Relaxed point defects in Sn3GeO5 (P21)

Each is one defect in a periodic cell, named by the atoms that it adds and removes. Nearby atoms may have rearranged, and its site needn't be the most stable one. Unless it was free, the lattice is the bulk crystal's, which may come from another functional.

One O vacancy (Ge8O39Sn24, charge +2), relaxed in r2SCAN:
71
Lattice="0.6618 0 -10.975 0.3309 -10.0368 -5.4875 -10.4516 0 -5.4737" pbc="T T T"
O -7.862 -9.095 -20.368
Ge -7.21 -9.792 -18.864
O -5.563 -9.27 -18.42
O -8.224 -9.148 -17.532
O -2.79 -9.122 -17.513
Sn -4.451 -10 -16.457
Sn -9.743 -4.963 -16.462
Sn -9.781 -0.026 -16.438
Sn -1.864 -7.538 -16.161
Sn -7.317 -7.513 -16.119
O -0.004 -8.418 -15.65
O -5.423 -8.311 -15.7
O -5.84 -3.935 -15.307
O -8.209 -9.045 -14.857
O -2.826 -9.01 -14.84
O -8.575 -4.156 -14.558
O -3.11 -4.155 -14.516
O -6.774 -6.437 -14.096
Ge -6.926 -4.673 -14.064
O -1.355 -6.444 -14.025
Ge -1.478 -4.684 -14.026
Sn 0.524 -7.571 -13.755
Sn -4.842 -7.505 -13.797
Sn -9.637 -2.495 -13.65
Sn -4.187 -2.493 -13.644
Ge -7.537 -9.786 -13.387
Ge -2.18 -9.79 -13.379
O -7.707 -1.525 -13.4
O -2.212 -1.538 -13.271
O -5.892 -9.221 -12.96
O -0.542 -9.26 -12.896
O -6.349 -4.015 -12.518
O -0.785 -3.941 -12.536
O -3.224 -9.234 -12.02
O -8.538 -9.144 -12.043
O -3.706 -3.417 -11.782
O -9.158 -3.364 -11.749
Sn -7.259 -2.524 -11.242
Sn -1.89 -2.54 -11.198
Sn 0.615 -9.966 -10.957
Sn -4.749 -5.05 -11
Sn -7.631 -7.517 -10.654
Sn -2.311 -7.604 -10.615
O -5.753 -8.387 -10.186
O -0.306 -8.243 -10.232
O -0.924 -4.39 -9.89
O -6.322 -4.099 -9.842
O -3.131 -9.19 -9.39
O -3.574 -4.274 -9.022
O -8.995 -4.234 -8.903
Sn -10.054 -2.449 -8.585
O -7.173 -6.543 -8.534
Ge -1.98 -4.888 -8.521
Ge -7.34 -4.776 -8.532
O -1.852 -6.654 -8.449
Sn -5.212 -7.559 -8.273
Sn 0.182 -7.545 -8.257
Sn -4.593 -2.543 -8.263
Ge -2.453 -9.802 -7.865
O -7.988 -1.521 -7.909
O -2.644 -1.527 -7.946
O -0.781 -9.286 -7.482
O -6.782 -4.107 -6.976
O -1.355 -4.118 -7.034
O -4.105 -3.324 -6.316
Sn -2.24 -2.47 -5.867
Sn -7.534 -2.52 -5.83
Sn 0.253 -5.052 -5.621
Sn -5.25 -0.009 -5.579
Sn -4.959 -4.99 -5.415
O -1.077 -3.955 -4.325

One O vacancy (Ge8O39Sn24, charge +1, atomic moments summing to 0.6 μB), relaxed in r2SCAN:
71
Lattice="0.6618 0 -10.975 0.3309 -10.0368 -5.4875 -10.4516 0 -5.4737" pbc="T T T"
O -7.856 -9.088 -20.358
Ge -7.193 -9.786 -18.86
O -5.537 -9.273 -18.436
O -8.201 -9.133 -17.524
O -2.787 -9.132 -17.526
Sn -4.429 -10.011 -16.455
Sn -9.648 -4.829 -16.465
Sn -1.869 -7.527 -16.173
Sn -7.304 -7.51 -16.124
O -0.001 -8.383 -15.668
O -5.41 -8.327 -15.698
O -5.937 -3.982 -15.326
O -8.186 -9.059 -14.861
O -2.811 -9.024 -14.86
O -3.181 -4.185 -14.528
O -8.617 -4.207 -14.44
O -6.784 -6.475 -14.057
O -1.395 -6.475 -14.05
Ge -6.948 -4.71 -14.025
Ge -1.551 -4.714 -14.039
Sn 0.523 -7.556 -13.754
Sn -4.836 -7.527 -13.793
Sn -4.225 -2.496 -13.666
Sn -9.639 -2.49 -13.604
Ge -7.518 -9.811 -13.39
Ge -2.16 -9.781 -13.385
O -7.692 -1.519 -13.376
O -5.869 -9.253 -12.969
O -0.513 -9.264 -12.924
O -0.891 -3.973 -12.551
O -6.335 -4.03 -12.502
O -8.511 -9.172 -12.036
O -3.184 -9.182 -12.035
O -3.728 -3.391 -11.785
O -9.137 -3.348 -11.708
Sn -7.242 -2.516 -11.219
Sn -1.897 -2.529 -11.223
Sn -4.738 -5.042 -11.008
Sn 0.656 -0.012 -10.959
Sn 0.652 -10.007 -10.938
Sn -7.626 -7.539 -10.661
Sn -2.243 -7.57 -10.649
O -5.738 -8.372 -10.206
O -0.312 -8.32 -10.2
O -0.877 -4.197 -9.884
O -6.323 -4.122 -9.842
O -3.126 -9.103 -9.382
O -3.542 -4.238 -9.042
O -9.004 -4.29 -8.93
Ge -1.923 -4.802 -8.552
O -7.166 -6.573 -8.535
O -1.772 -6.567 -8.514
Ge -7.345 -4.811 -8.542
Sn -10.088 -2.557 -8.375
Sn -5.181 -7.566 -8.298
Sn 0.205 -7.545 -8.273
Sn -4.597 -2.535 -8.251
Ge -2.447 -9.792 -7.89
O -7.993 -1.54 -7.94
O -2.647 -1.516 -7.929
O -0.786 -9.279 -7.468
O -6.781 -4.111 -7.004
O -1.325 -4.071 -7.033
O -4.113 -3.346 -6.328
Sn -7.74 -2.586 -5.861
Sn -2.258 -2.478 -5.839
Sn 0.275 -5.03 -5.576
Sn -5.062 -4.987 -5.475
Sn -5.187 -0.017 -5.547
O -1.122 -3.976 -4.311
O -2.901 -1.526 -2.384

One Ge vacancy (Ge7O40Sn24, charge -4), loosely relaxed in r2SCAN:
71
Lattice="0.6618 0 -10.975 0.3309 -10.0368 -5.4875 -10.4516 0 -5.4737" pbc="T T T"
Sn -9.322 -10.02 -21.705
O -8.091 -8.816 -20.433
Sn -9.509 -7.763 -19.218
O -5.448 -8.661 -18.025
O -2.731 -9.027 -17.591
O -8.4 -8.818 -17.564
O -8.778 -3.384 -17.163
Sn -6.9 -7.528 -16.903
Sn -9.638 -9.989 -16.456
Sn -4.438 -9.87 -16.548
Sn -9.746 -5.139 -16.456
Sn -1.834 -7.461 -16.019
O -0.087 -8.452 -15.652
O -5.592 -8.483 -15.474
O -6.058 -4.023 -15.408
O -2.798 -9.058 -14.913
O -8.397 -9.106 -14.759
O -8.91 -4.571 -14.505
O -3.28 -4.125 -14.504
O -1.636 -6.501 -13.985
O -6.915 -6.307 -13.978
Ge -1.659 -4.761 -14.039
Ge -7.117 -4.518 -14.001
Sn -5.141 -7.392 -13.76
Sn -9.684 -2.738 -13.67
O -7.577 -2.621 -13.717
Sn -4.274 -2.483 -13.566
Ge -7.567 -9.804 -13.371
Ge -2.111 -9.738 -13.42
O -0.442 -9.311 -12.994
O -5.971 -9.198 -12.836
O -0.926 -3.976 -12.609
O -6.126 -4.149 -12.471
O -3.109 -9.121 -12.06
O -8.561 -9.117 -12.04
O -9.116 -3.538 -11.713
O -3.667 -3.389 -11.732
Sn -7.244 -2.509 -11.54
Sn -1.816 -2.522 -11.251
Sn -4.775 -5.029 -10.981
Sn -4.691 -10.025 -10.939
Sn -10.066 -5.136 -10.807
Sn -2.147 -7.51 -10.675
Sn -7.587 -7.561 -10.637
O -0.346 -8.422 -10.2
O -5.744 -8.474 -10.058
O -0.995 -4.193 -9.964
O -6.323 -3.974 -9.884
O -3.087 -9.087 -9.42
O -3.596 -4.167 -8.972
O -8.984 -4.233 -8.926
O -1.803 -6.557 -8.575
Ge -1.971 -4.808 -8.578
O -7.084 -6.42 -8.525
Ge -7.289 -4.661 -8.547
Sn 0.389 -7.705 -8.321
Sn -5.054 -7.419 -8.315
Sn -4.587 -2.458 -8.163
Sn -10.018 -2.529 -8.083
Ge -2.405 -9.761 -7.905
O -8.019 -1.539 -7.891
O -2.629 -1.481 -7.929
O -0.722 -9.367 -7.536
O -1.297 -4.067 -7.104
O -6.639 -3.936 -7.054
O -4.068 -3.325 -6.266
Sn -2.146 -2.539 -5.819
Sn -7.616 -2.427 -5.683
Sn -5.133 -4.965 -5.494
O -1.276 -4.141 -4.405
O -2.976 -1.493 -2.403

One Ge vacancy (Ge7O40Sn24, charge -3, atomic moments summing to 0.8 μB), loosely relaxed in r2SCAN:
71
Lattice="0.6618 0 -10.975 0.3309 -10.0368 -5.4875 -10.4516 0 -5.4737" pbc="T T T"
Sn -9.38 -9.984 -21.68
O -8.159 -8.792 -20.373
Sn -9.587 -7.662 -19.241
O -5.374 -8.732 -18.093
O -2.689 -9.007 -17.531
O -8.38 -8.584 -17.494
O -8.795 -3.359 -17.149
Sn -6.722 -7.506 -17.042
Sn -9.542 -9.924 -16.454
Sn -4.39 -9.896 -16.526
Sn -9.76 -5.116 -16.456
Sn -1.91 -7.445 -15.991
O -0.13 -8.368 -15.689
O -5.571 -8.46 -15.543
O -6.044 -4.03 -15.413
O -2.826 -9.046 -14.877
O -8.424 -9.127 -14.694
O -8.929 -4.583 -14.492
O -3.287 -4.123 -14.534
O -6.929 -6.343 -14.123
O -1.684 -6.499 -13.988
Ge -1.67 -4.753 -14.05
Ge -7.129 -4.55 -14.028
Sn -5.16 -7.392 -13.786
Sn -9.675 -2.726 -13.671
O -7.561 -2.648 -13.731
Sn -4.277 -2.481 -13.6
Ge -2.099 -9.723 -13.396
Ge -7.572 -9.825 -13.326
O -0.432 -9.251 -13.004
O -5.937 -9.24 -12.891
O -0.941 -3.983 -12.611
O -6.186 -4.257 -12.465
O -3.085 -9.116 -12.017
O -8.497 -9.137 -11.948
O -3.703 -3.4 -11.757
O -9.129 -3.495 -11.699
Sn -7.216 -2.563 -11.556
Sn -1.849 -2.537 -11.252
Sn -4.767 -5.065 -10.995
Sn -10.05 -5.119 -10.811
Sn -2.12 -7.518 -10.675
Sn -7.619 -7.568 -10.553
O -0.363 -8.473 -10.158
O -5.766 -8.497 -10.095
O -0.994 -4.199 -9.976
O -6.314 -4.051 -9.873
O -3.146 -9.011 -9.335
O -3.582 -4.176 -8.983
O -8.978 -4.232 -8.92
O -1.794 -6.559 -8.565
Ge -1.958 -4.809 -8.58
Ge -7.295 -4.695 -8.529
Sn -4.927 -7.506 -8.389
O -7.152 -6.47 -8.436
Sn 0.391 -7.705 -8.304
Sn -4.582 -2.474 -8.187
Sn -10.009 -2.529 -8.09
Ge -2.389 -9.748 -7.879
O -8.018 -1.558 -7.862
O -2.624 -1.462 -7.914
O -0.705 -9.374 -7.504
O -1.282 -4.057 -7.114
O -6.633 -3.948 -7.051
O -4.064 -3.331 -6.284
Sn -2.136 -2.539 -5.831
Sn -7.623 -2.423 -5.663
Sn -5.146 -4.955 -5.529
Sn -5.075 -0.005 -5.54
O -1.279 -4.162 -4.414
O -2.998 -1.471 -2.401

One Sn vacancy (Ge8O40Sn23, charge -2), loosely relaxed in r2SCAN:
71
Lattice="0.6618 0 -10.975 0.3309 -10.0368 -5.4875 -10.4516 0 -5.4737" pbc="T T T"
O -8.165 -9.201 -20.207
Ge -7.251 -9.863 -18.864
O -5.592 -9.286 -18.561
O -2.797 -9.1 -17.581
O -8.155 -9.171 -17.466
O -8.81 -3.379 -17.243
Sn -4.423 -9.975 -16.53
Sn -9.786 -10.028 -16.395
Sn -7.264 -7.518 -16.164
Sn -1.866 -7.509 -16.137
O -0.016 -8.394 -15.731
O -5.359 -8.307 -15.721
O -5.988 -4.085 -15.354
O -2.755 -9.083 -14.911
O -8.165 -9.026 -14.868
O -8.641 -4.263 -14.472
O -3.235 -4.219 -14.479
O -1.432 -6.551 -14.054
O -6.818 -6.53 -14.034
Ge -6.989 -4.767 -14.029
Ge -1.599 -4.799 -14.039
Sn 0.735 -7.688 -13.874
Sn -4.875 -7.552 -13.73
Sn -4.243 -2.506 -13.653
Sn -9.664 -2.574 -13.642
Ge -2.098 -9.782 -13.408
O -2.293 -1.513 -13.354
Ge -7.558 -9.695 -13.322
O -7.682 -1.603 -13.325
O -5.854 -9.295 -13.02
O -0.427 -9.323 -12.968
O -6.363 -4.079 -12.513
O -0.982 -4.067 -12.528
O -8.664 -8.949 -12.161
O -3.122 -9.111 -12.106
O -9.147 -3.373 -11.728
O -3.761 -3.314 -11.734
Sn -7.264 -2.556 -11.224
Sn -1.869 -2.509 -11.244
Sn 0.625 -5.051 -11.034
Sn -4.703 -5.046 -10.983
Sn -9.968 -9.993 -10.922
Sn -4.76 -9.924 -10.939
Sn -10.062 -5.042 -10.893
Sn -2.179 -7.537 -10.638
O -5.522 -8.184 -10.349
O -0.259 -8.329 -10.206
O -6.324 -4.185 -9.863
O -0.914 -4.142 -9.855
O -2.977 -9.171 -9.48
O -3.566 -4.232 -8.99
O -8.972 -4.139 -8.993
Sn -5.421 -7.462 -8.464
O -1.798 -6.569 -8.51
Ge -7.36 -4.756 -8.51
Ge -1.936 -4.809 -8.534
O -7.335 -6.499 -8.413
Sn 0.296 -7.585 -8.229
Sn -4.589 -2.51 -8.19
Sn -10.005 -2.46 -8.126
Ge -2.435 -9.774 -7.912
O -2.621 -1.518 -7.919
O -8.07 -1.439 -7.828
O -0.789 -9.268 -7.503
O -6.683 -3.957 -7.05
O -1.28 -4.086 -7.038
O -4.073 -3.325 -6.279
Sn -2.184 -2.526 -5.798
Sn -7.633 -2.475 -5.738
Sn -5.082 -4.998 -5.536
O -1.235 -4.122 -4.381

One interstitial O atom (Ge8O41Sn24, charge -2), loosely relaxed in r2SCAN:
73
Lattice="0.6618 0 -10.975 0.3309 -10.0368 -5.4875 -10.4516 0 -5.4737" pbc="T T T"
O -7.922 -9.066 -20.425
Ge -7.285 -9.773 -18.915
O -5.643 -9.224 -18.498
O -8.417 -9.175 -17.664
O -2.693 -9.163 -17.558
O -8.802 -3.347 -17.191
Sn -4.42 -9.966 -16.46
Sn -9.778 -9.977 -16.17
Sn -1.709 -7.623 -16.153
Sn -7.307 -7.465 -16.082
O -5.412 -8.252 -15.806
O -6.007 -4.18 -15.366
O -7.997 -9.213 -14.989
O -3.267 -9.064 -14.775
O -0.768 -9.128 -14.715
O -8.676 -4.211 -14.465
O -3.273 -4.241 -14.46
O -6.961 -6.58 -14.076
Ge -7.046 -4.82 -14.039
Ge -1.621 -4.758 -13.987
O -1.462 -6.507 -13.857
Sn -4.673 -7.644 -13.835
Sn -9.685 -2.479 -13.656
Sn 0.422 -7.702 -13.562
Sn -4.321 -2.548 -13.639
Ge -2.09 -9.64 -13.471
Ge -7.44 -9.864 -13.434
O -2.367 -1.582 -13.382
O -7.689 -1.512 -13.442
O -5.793 -9.332 -13.049
O -6.391 -4.108 -12.542
O -0.993 -3.997 -12.494
O -0.825 -8.963 -12.258
O -3.317 -8.945 -12.201
O -8.432 -9.215 -12.112
O -3.796 -3.368 -11.727
O -9.142 -3.224 -11.725
Sn -7.217 -2.493 -11.314
Sn -1.928 -2.503 -11.233
Sn -4.711 -9.994 -11.035
Sn 0.619 -5.017 -10.965
Sn -4.706 -5.059 -10.923
Sn -10.082 -4.941 -10.944
Sn -1.982 -7.654 -10.794
Sn -7.699 -7.582 -10.77
O -5.78 -8.379 -10.254
O -0.094 -8.201 -9.983
O -6.317 -4.107 -9.872
O -0.946 -4.131 -9.823
O -3.016 -9.188 -9.527
O -8.977 -4.234 -8.94
O -3.566 -4.219 -8.936
O -7.182 -6.52 -8.524
Ge -7.318 -4.754 -8.535
Ge -1.927 -4.762 -8.45
Sn -5.276 -7.546 -8.356
O -1.78 -6.496 -8.213
Sn -9.987 -2.516 -8.113
Sn -4.535 -2.458 -8.145
Ge -2.437 -9.854 -7.981
Sn 0.163 -7.464 -7.935
O -7.974 -1.593 -7.925
O -2.603 -1.379 -7.819
O -0.738 -9.484 -7.69
O -6.661 -4.046 -7.04
O -1.268 -3.897 -7.026
O -4.057 -3.287 -6.234
O -0.297 -7.941 -5.651
Sn -7.57 -2.539 -5.746
Sn -2.19 -2.415 -5.722
Sn 0.209 -9.928 -5.518
Sn -4.997 -5.016 -5.482
O -1.28 -4.109 -4.348

One interstitial Ge atom (Ge9O40Sn24, charge +4), loosely relaxed in r2SCAN:
73
Lattice="0.6618 0 -10.975 0.3309 -10.0368 -5.4875 -10.4516 0 -5.4737" pbc="T T T"
O -8 -8.954 -20.201
Ge -7.221 -9.774 -18.813
O -5.568 -9.239 -18.354
O -2.772 -9.092 -17.483
O -8.135 -9.237 -17.375
O -8.796 -3.219 -17.147
Sn -9.685 -4.992 -16.415
Sn 0.912 -9.986 -16.323
Sn -7.208 -7.574 -16.103
Sn -1.885 -7.461 -16.01
O 0.029 -8.217 -15.65
O -5.37 -8.463 -15.56
O -6.057 -3.951 -15.449
O -2.73 -9.068 -14.726
O -8.216 -9.031 -14.745
O -8.669 -4.281 -14.475
O -3.363 -4.255 -14.527
O -6.657 -6.479 -14.059
O -1.383 -6.407 -14.054
Ge -6.995 -4.751 -14.093
Ge -1.669 -4.666 -14.107
Sn -4.775 -7.683 -13.684
Sn 0.633 -7.495 -13.727
Sn -9.618 -2.486 -13.675
Sn -4.506 -2.658 -13.567
O -7.656 -1.499 -13.489
Ge -1.94 -9.872 -13.366
Ge -7.579 -9.851 -13.329
O -0.264 -9.361 -13.027
O -5.865 -9.489 -12.845
O -6.238 -3.95 -12.675
O -0.898 -3.89 -12.7
O -8.423 -9.28 -11.857
O -2.728 -9.367 -11.821
O -3.717 -3.487 -11.77
O -9.083 -3.365 -11.779
Sn -1.882 -2.574 -11.304
Sn -7.253 -2.485 -11.263
Sn 0.608 -10.018 -10.983
Sn -10.095 -4.993 -10.971
Sn -4.752 -0.04 -11.002
Sn -4.723 -5.118 -10.932
Sn -2.029 -7.385 -10.774
Sn -7.738 -7.524 -10.621
O -0.194 -8.252 -10.241
O -5.968 -8.554 -10.087
O -0.972 -4.024 -9.985
O -6.361 -4.098 -9.933
O -2.841 -8.927 -9.38
O -3.614 -4.302 -9.035
O -9.056 -4.247 -8.962
O -1.662 -6.497 -8.683
Ge -7.385 -4.766 -8.614
Ge -1.932 -4.757 -8.647
O -7.167 -6.52 -8.547
Sn -5.256 -7.559 -8.284
Sn 0.326 -7.496 -8.299
Sn -4.621 -2.566 -8.313
Sn -10.107 -2.508 -8.169
O -8.032 -1.59 -7.863
O -2.528 -1.616 -7.876
Ge -2.328 -9.62 -7.765
O -0.664 -9.188 -7.375
O -1.287 -4.07 -7.132
O -6.678 -4.032 -7.141
O -4.144 -3.362 -6.346
Sn -2.259 -2.686 -5.972
Sn -7.56 -2.596 -5.958
Sn -5.091 -5.043 -5.512
Sn -5.895 -0.286 -5.426
Ge -3.323 -0.526 -4.822
O -1.375 -3.935 -4.515
O -2.933 -1.2 -3

One interstitial Ge atom (Ge9O40Sn24, charge +2), loosely relaxed in r2SCAN:
73
Lattice="0.6618 0 -10.975 0.3309 -10.0368 -5.4875 -10.4516 0 -5.4737" pbc="T T T"
O -7.77 -9.128 -20.412
Ge -7.148 -9.813 -18.881
O -5.552 -9.19 -18.388
O -8.209 -9.123 -17.599
O -2.799 -8.968 -17.628
O -8.82 -3.35 -17.199
Sn -4.341 -9.97 -16.445
Sn -7.212 -7.583 -16.289
Sn -9.636 -0.068 -16.28
O 0.16 -8.364 -15.769
O -5.418 -8.405 -15.563
O -6.034 -4.116 -15.395
Ge -2.894 -7.11 -15.053
O -8.23 -9.046 -14.879
O -2.696 -9.006 -14.836
O -8.677 -4.21 -14.445
O -3.281 -4.242 -14.371
Sn -9.891 -7.668 -13.961
O -6.932 -6.503 -13.976
Ge -7.022 -4.721 -14.023
O -1.519 -6.464 -13.899
Ge -1.615 -4.639 -13.941
Sn 0.544 -7.559 -13.849
Sn -5.152 -7.541 -13.564
Sn -4.33 -2.566 -13.597
Sn -9.681 -2.509 -13.597
Ge -7.589 -9.854 -13.406
O -7.665 -1.531 -13.407
Ge -2.133 -9.79 -13.337
O -2.289 -1.52 -13.346
O -0.463 -9.268 -12.977
O -5.98 -9.312 -12.88
O -6.296 -4 -12.568
O -0.926 -3.99 -12.453
O -8.689 -9.118 -12.188
O -3.146 -9.065 -12.052
O -9.097 -3.341 -11.714
O -3.752 -3.313 -11.67
Sn -7.22 -2.492 -11.254
Sn -1.886 -2.462 -11.172
Sn -4.692 -4.998 -10.905
Sn 0.656 -5.003 -10.913
Sn -7.599 -7.506 -10.658
Sn -2.167 -7.558 -10.626
O -0.321 -8.5 -10.226
O -5.726 -8.358 -10.189
O -6.374 -4.109 -9.894
O -0.951 -4.105 -9.815
O -3.146 -9.104 -9.442
O -9.054 -4.246 -8.972
O -3.615 -4.22 -8.949
O -7.214 -6.531 -8.569
Ge -7.395 -4.76 -8.573
Ge -1.963 -4.737 -8.479
O -1.809 -6.511 -8.358
Sn -5.199 -7.497 -8.31
Sn -4.624 -2.463 -8.189
Sn -10.046 -2.517 -8.116
Ge -2.512 -9.813 -7.947
O -8.042 -1.574 -7.929
O -2.654 -1.507 -7.886
O -0.957 -9.027 -7.456
O -6.747 -4.041 -7.073
O -1.321 -3.979 -6.995
O -4.164 -3.294 -6.266
Sn -1.854 -7.438 -6.218
Sn -5.236 -4.989 -5.72
Sn -7.632 -2.488 -5.738
Sn -2.285 -2.497 -5.722
Sn 0.283 -0.091 -5.63
Sn 0.326 -4.964 -5.463
Sn -5.041 -0.012 -5.402
O -1.283 -4.084 -4.338

One interstitial Ge atom (Ge9O40Sn24, charge +3, atomic moments summing to 0.8 μB), loosely relaxed in r2SCAN:
73
Lattice="0.6618 0 -10.975 0.3309 -10.0368 -5.4875 -10.4516 0 -5.4737" pbc="T T T"
O -7.803 -9.116 -20.408
Ge -7.162 -9.813 -18.885
O -5.567 -9.18 -18.382
O -8.229 -9.111 -17.609
O -2.791 -8.949 -17.644
O -8.809 -3.362 -17.204
Sn -4.357 -9.988 -16.485
Sn -9.771 -5.016 -16.369
Sn -7.22 -7.585 -16.33
Sn -9.633 -0.078 -16.301
O 0.134 -8.375 -15.79
O -5.434 -8.432 -15.583
O -6.016 -4.112 -15.402
Ge -2.858 -7.09 -15.058
O -8.216 -9.029 -14.867
O -2.707 -8.974 -14.844
O -8.652 -4.219 -14.456
O -3.282 -4.225 -14.38
O -6.893 -6.499 -13.981
Ge -6.998 -4.718 -14.025
Sn -9.861 -7.695 -13.944
Sn 0.541 -7.557 -13.855
O -1.549 -6.447 -13.881
Ge -1.624 -4.618 -13.928
Sn -5.129 -7.533 -13.653
Sn -4.323 -2.554 -13.59
Sn -9.679 -2.521 -13.612
Ge -7.561 -9.856 -13.405
O -7.67 -1.529 -13.401
Ge -2.154 -9.756 -13.334
O -2.276 -1.529 -13.316
O -0.478 -9.257 -12.99
O -5.961 -9.259 -12.882
O -6.267 -3.989 -12.578
O -0.917 -3.995 -12.439
O -8.678 -9.119 -12.2
O -3.166 -8.986 -12.064
O -9.086 -3.368 -11.738
O -3.741 -3.314 -11.669
Sn -7.216 -2.504 -11.256
Sn -1.871 -2.488 -11.147
Sn -4.661 -5.003 -10.912
Sn -7.596 -7.505 -10.659
Sn -2.168 -7.566 -10.602
O -0.329 -8.517 -10.214
O -5.734 -8.369 -10.171
O -6.352 -4.136 -9.905
O -0.947 -4.165 -9.785
O -3.146 -9.116 -9.44
O -9.04 -4.255 -8.991
O -3.614 -4.222 -8.964
O -7.228 -6.545 -8.579
Ge -7.384 -4.77 -8.584
Ge -1.979 -4.735 -8.439
Sn -5.224 -7.488 -8.306
O -1.882 -6.508 -8.199
Sn -4.641 -2.474 -8.196
Sn -10.035 -2.529 -8.118
Ge -2.499 -9.828 -7.95
O -8.01 -1.572 -7.933
O -2.694 -1.463 -7.865
O -0.966 -9.02 -7.432
O -6.732 -4.064 -7.075
O -1.323 -3.944 -6.979
O -4.162 -3.344 -6.288
Sn -1.862 -7.464 -6.218
Sn -5.247 -5.004 -5.705
Sn -7.634 -2.491 -5.749
Sn -2.316 -2.491 -5.707
Sn 0.256 -0.094 -5.659
Sn 0.301 -4.947 -5.464
Sn -5.037 -0.001 -5.408
O -1.281 -4.064 -4.317

One interstitial Ge atom (Ge9O40Sn24, charge +1, atomic moments summing to 0.6 μB), loosely relaxed in r2SCAN:
73
Lattice="0.6618 0 -10.975 0.3309 -10.0368 -5.4875 -10.4516 0 -5.4737" pbc="T T T"
O -7.763 -9.093 -20.44
Ge -7.182 -9.783 -18.892
O -5.588 -9.187 -18.363
O -8.266 -9.1 -17.634
O -2.803 -8.976 -17.603
O -8.826 -3.329 -17.227
Sn -4.325 -9.981 -16.379
Sn -9.774 -4.994 -16.409
Sn -9.65 -0.033 -16.298
Sn -7.11 -7.562 -16.241
O 0.103 -8.38 -15.701
O -5.362 -8.414 -15.518
O -6.027 -4.03 -15.416
Ge -3.063 -7.184 -14.994
O -8.202 -9.015 -14.887
O -2.737 -9.077 -14.816
O -8.686 -4.175 -14.48
O -3.273 -4.228 -14.413
O -6.901 -6.458 -14.135
Ge -7.026 -4.683 -14.074
Ge -1.624 -4.699 -13.969
Sn -9.92 -7.657 -13.893
O -1.572 -6.509 -13.885
Sn 0.491 -7.548 -13.802
Sn -4.316 -2.556 -13.604
Sn -9.709 -2.495 -13.603
Ge -7.577 -9.855 -13.427
O -7.693 -1.507 -13.439
O -2.291 -1.508 -13.35
Ge -2.164 -9.807 -13.301
Sn -5.198 -7.464 -13.277
O -5.95 -9.412 -12.887
O -0.507 -9.26 -12.925
O -6.318 -4.008 -12.592
O -0.926 -4.003 -12.499
O -8.682 -9.107 -12.209
O -3.202 -9.086 -12.041
O -9.106 -3.338 -11.73
O -3.733 -3.348 -11.7
Sn -7.222 -2.482 -11.3
Sn -1.875 -2.467 -11.214
Sn -10.065 -5.021 -10.956
Sn -4.67 -5.005 -10.862
Sn -7.516 -7.501 -10.683
Sn -2.158 -7.512 -10.602
O -0.309 -8.454 -10.191
O -5.692 -8.411 -10.119
O -6.37 -4.076 -9.911
O -0.93 -4.084 -9.859
O -3.103 -9.094 -9.424
O -9.05 -4.256 -8.984
O -3.591 -4.179 -8.97
O -7.184 -6.517 -8.621
Ge -7.383 -4.75 -8.594
O -1.829 -6.511 -8.524
Ge -1.944 -4.742 -8.535
Sn -5.193 -7.523 -8.255
Sn -10.071 -2.532 -8.156
Sn -4.61 -2.458 -8.17
O -8.085 -1.575 -7.979
Ge -2.49 -9.793 -7.914
O -2.642 -1.529 -7.853
O -0.929 -9.054 -7.404
O -6.745 -4.04 -7.086
O -1.29 -4.013 -7.045
O -4.138 -3.334 -6.276
Sn -1.895 -7.382 -6.094
Sn -7.635 -2.454 -5.799
Sn -5.237 -4.994 -5.686
Sn -2.246 -2.561 -5.73
Sn 0.297 -0.045 -5.6
Sn -5.011 -0.05 -5.352
O -1.277 -4.189 -4.376

One interstitial Sn atom (Ge8O40Sn25, charge +4), loosely relaxed in r2SCAN:
73
Lattice="0.6618 0 -10.975 0.3309 -10.0368 -5.4875 -10.4516 0 -5.4737" pbc="T T T"
O -7.824 -8.929 -20.236
Ge -7.085 -9.739 -18.835
O -5.381 -9.383 -18.435
O -2.707 -8.997 -17.452
O -8.007 -9.02 -17.436
Sn -5.566 -5.582 -17.173
O -8.802 -3.329 -17.208
Sn -9.668 -10.023 -16.358
Sn -9.727 -5.004 -16.377
Sn -1.805 -7.678 -15.96
Sn -7.155 -7.637 -16.017
O 0.089 -8.294 -15.699
O -5.261 -8.376 -15.607
O -6.22 -4.276 -15.606
O -2.702 -9.106 -14.802
O -8.141 -9 -14.81
O -8.715 -4.259 -14.452
O -3.231 -4.556 -14.446
Ge -7.048 -4.794 -14.094
O -6.821 -6.57 -14.044
O -1.375 -6.699 -13.937
Ge -1.561 -4.928 -13.863
Sn -4.268 -2.698 -13.769
Sn 0.722 -7.562 -13.714
Sn -4.812 -7.541 -13.65
Sn -9.657 -2.469 -13.719
O -7.746 -1.442 -13.45
Ge -1.968 -9.796 -13.335
Ge -7.515 -9.734 -13.303
O -2.348 -1.499 -13.306
O -0.296 -9.313 -12.957
O -5.831 -9.295 -12.925
O -6.318 -3.984 -12.698
O -0.895 -4.087 -12.478
O -2.987 -9.265 -11.961
O -8.459 -8.992 -11.964
O -3.735 -3.412 -11.821
O -9.183 -3.302 -11.799
Sn -7.269 -2.45 -11.381
Sn -1.917 -2.516 -11.256
Sn -10.098 -10.003 -10.972
Sn -4.755 -5.023 -10.967
Sn -10.034 -5.004 -10.933
Sn -4.685 -0.043 -10.934
Sn -2.166 -7.583 -10.724
Sn -7.537 -7.529 -10.61
O -5.694 -8.459 -10.211
O -0.333 -8.423 -10.149
O -6.411 -4.018 -10.022
O -0.933 -4.149 -9.83
O -3.191 -9.034 -9.248
O -9.106 -4.087 -9.058
O -3.679 -4.273 -8.989
Ge -7.43 -4.522 -8.67
O -1.86 -6.621 -8.562
Ge -2.019 -4.856 -8.621
Sn -4.862 -7.78 -8.381
Sn 0.153 -7.497 -8.277
O -7.132 -6.169 -8.102
Sn -4.543 -2.472 -8.129
Sn -10.087 -2.427 -8.069
O -2.484 -1.531 -7.927
Ge -2.41 -9.795 -7.822
O -8.138 -1.433 -7.813
O -0.75 -9.282 -7.42
O -6.708 -3.758 -7.181
O -1.676 -4.319 -6.944
O -3.887 -3.103 -6.114
Sn -1.926 -2.291 -5.943
Sn -7.651 -2.412 -5.673
Sn -3.433 -5.013 -5.576
Sn -5.111 -0.107 -5.56
O -1.522 -4.355 -4.461
